Relaxed crystal structures

Au (P-3c1), relaxed in r2SCAN:
{"group": "P-3c1", "cell": {"a": 7.591, "c": 14.945}, "sites": [["Au", "2b", 0, 0, 0], ["Au", "12g", 0.1442, 0.4309, 0.0016], ["Au", "4d", "1/3", "2/3", 0.1718], ["Au", "12g", 0.475, 0.0957, 0.1645], ["Au", "12g", 0.1901, 0.2388, 0.1607]]}

Au (I-43d), relaxed in r2SCAN:
{"group": "I-43d", "cell": {"a": 6.58}, "sites": [["Au", "16c", 0.0317, 0.0317, 0.0317]]}

Au (P-3), relaxed in r2SCAN:
{"group": "P-3", "cell": {"a": 8.02, "c": 2.847}, "sites": [["Au", "1a", 0, 0, 0], ["Au", "2d", "1/3", "2/3", 0.1005], ["Au", "6g", 0.3411, 0.0159, 0.327]]}

Au (P63/mmc), relaxed in r2SCAN:
{"group": "P6_3/mmc", "cell": {"a": 2.887, "c": 4.868}, "sites": [["Au", "2c", "1/3", "2/3", 0.25]]}
